Relaxed crystal structures

PrCuGa (Imm2), relaxed in r2SCAN:
{"group": "Imm2", "cell": {"a": 4.466, "b": 7.366, "c": 7.574}, "sites": [["Pr", "2a", 0, 0, 0.538], ["Pr", "2b", 0, 0.5, 0.4721], ["Cu", "4d", 0, 0.2129, 0.1692], ["Ga", "4d", 0, 0.3041, 0.8365]]}

PrZnGa (P-6m2), relaxed in r2SCAN:
{"group": "P-6m2", "cell": {"a": 4.495, "c": 7.587}, "sites": [["Pr", "1a", 0, 0, 0], ["Pr", "1b", 0, 0, 0.5], ["Ga", "2h", "1/3", "2/3", 0.2222], ["Zn", "2i", "2/3", "1/3", 0.2858]]}

CaPrGa2 (Amm2), relaxed in r2SCAN:
{"group": "Amm2", "cell": {"a": 4.233, "b": 4.47, "c": 11.222}, "sites": [["Pr", "2a", 0, 0, 0.139], ["Ca", "2b", 0.5, 0, 0.8595], ["Ga", "2a", 0, 0, 0.4297], ["Ga", "2b", 0.5, 0, 0.5673]]}

Pr2Ga (P63/mmc), relaxed in r2SCAN:
{"group": "P6_3/mmc", "cell": {"a": 5.347, "c": 6.928}, "sites": [["Pr", "2a", 0, 0, 0], ["Pr", "2d", "1/3", "2/3", 0.75], ["Ga", "2c", "1/3", "2/3", 0.25]]}

CaPr3Ga2 (P-3m1), relaxed in r2SCAN:
{"group": "P-3m1", "cell": {"a": 5.318, "c": 6.933}, "sites": [["Ca", "1a", 0, 0, 0], ["Pr", "1b", 0, 0, 0.5], ["Ga", "2d", "1/3", "2/3", 0.2593], ["Pr", "2d", "1/3", "2/3", 0.7565]]}
